Relaxed structures: P-6m2 NbN(10-11) on Pnma Sr2Sn(001)

8 cells of NbN(10-11) on 2 of Sr2Sn(001), with [11-2-3] along [100]; the film is strained by +1.9% and −2.9% in the plane and +0.3% along its normal. The learned potential PET-MAD placed the film on the substrate, for up to three pairs of terminations. DFT then relaxed up to 6 Å on each side of the interface, with the rest of the substrate held and the rest of the film rigid, and the same atoms of each slab alone.

The strained slab of P-6m2 NbN(10-11) alone (56 N and 56 Nb atoms), relaxed in r2SCAN+rVV10:
112
Lattice="0 8.3881 0 -10.7009 0 0 0 0 25.6" pbc="T T F"
Nb -2.811 0.667 6.951
Nb -5.486 1.715 6.951
Nb -8.162 2.764 6.951
Nb -0.136 3.812 6.951
Nb -2.811 4.861 6.951
Nb -5.486 5.909 6.951
Nb -8.162 6.958 6.951
Nb -0.136 8.006 6.951
N -7.398 0.627 7.282
N -10.073 1.675 7.282
N -2.048 2.724 7.282
N -4.723 3.772 7.282
N -7.398 4.821 7.282
N -10.073 5.869 7.282
N -2.048 6.918 7.282
N -4.723 7.966 7.282
Nb -8.901 0.718 8.823
Nb -0.876 1.766 8.823
Nb -3.551 2.815 8.823
Nb -6.226 3.863 8.823
Nb -8.901 4.912 8.823
Nb -0.876 5.96 8.823
Nb -3.551 7.009 8.823
Nb -6.226 8.057 8.823
N -2.793 0.711 9.11
N -5.469 1.76 9.11
N -8.144 2.808 9.11
N -0.118 3.857 9.11
N -2.793 4.905 9.11
N -5.469 5.954 9.11
N -8.144 7.002 9.11
N -0.118 8.051 9.11
Nb -4.292 0.788 10.741
Nb -6.967 1.837 10.741
Nb -9.643 2.885 10.741
Nb -1.617 3.934 10.741
Nb -4.292 4.982 10.741
Nb -6.967 6.031 10.741
Nb -9.643 7.079 10.741
Nb -1.617 8.128 10.741
N -8.882 0.793 11.049
N -0.857 1.841 11.049
N -3.532 2.89 11.049
N -6.207 3.938 11.049
N -8.882 4.987 11.049
N -0.857 6.035 11.049
N -3.532 7.084 11.049
N -6.207 8.132 11.049
Nb -10.392 0.846 12.65
Nb -2.366 1.895 12.65
Nb -5.041 2.943 12.65
Nb -7.717 3.992 12.65
Nb -10.392 5.04 12.65
Nb -2.366 6.089 12.65
Nb -5.041 7.138 12.65
Nb -7.717 8.186 12.65
N -4.277 0.851 12.965
N -6.952 1.9 12.965
N -9.627 2.948 12.965
N -1.602 3.997 12.965
N -4.277 5.045 12.965
N -6.952 6.094 12.965
N -9.627 7.142 12.965
N -1.602 8.191 12.965
Nb -5.788 0.901 14.563
Nb -8.464 1.95 14.563
Nb -0.438 2.998 14.563
Nb -3.113 4.046 14.563
Nb -5.788 5.095 14.563
Nb -8.464 6.144 14.563
Nb -0.438 7.192 14.563
Nb -3.113 8.241 14.563
N -10.374 0.912 14.873
N -2.348 1.961 14.873
N -5.023 3.009 14.873
N -7.699 4.058 14.873
N -10.374 5.106 14.873
N -2.348 6.155 14.873
N -5.023 7.203 14.873
N -7.699 8.252 14.873
Nb -1.18 0.97 16.492
Nb -3.855 2.019 16.492
Nb -6.53 3.067 16.492
Nb -9.205 4.116 16.492
Nb -1.18 5.164 16.492
Nb -3.855 6.213 16.492
Nb -6.53 7.262 16.492
Nb -9.205 8.31 16.492
N -5.77 0.965 16.784
N -8.445 2.013 16.784
N -0.42 3.062 16.784
N -3.095 4.111 16.784
N -5.77 5.159 16.784
N -8.445 6.207 16.784
N -0.42 7.256 16.784
N -3.095 8.305 16.784
Nb -7.283 0.967 18.371
Nb -9.958 2.015 18.371
Nb -1.932 3.064 18.371
Nb -4.607 4.112 18.371
Nb -7.283 5.161 18.371
Nb -9.958 6.21 18.371
Nb -1.932 7.258 18.371
Nb -4.607 8.307 18.371
N -9.16 0.082 18.61
N -1.135 1.13 18.61
N -3.81 2.179 18.61
N -6.485 3.227 18.61
N -9.16 4.276 18.61
N -1.135 5.324 18.61
N -3.81 6.373 18.61
N -6.485 7.421 18.61
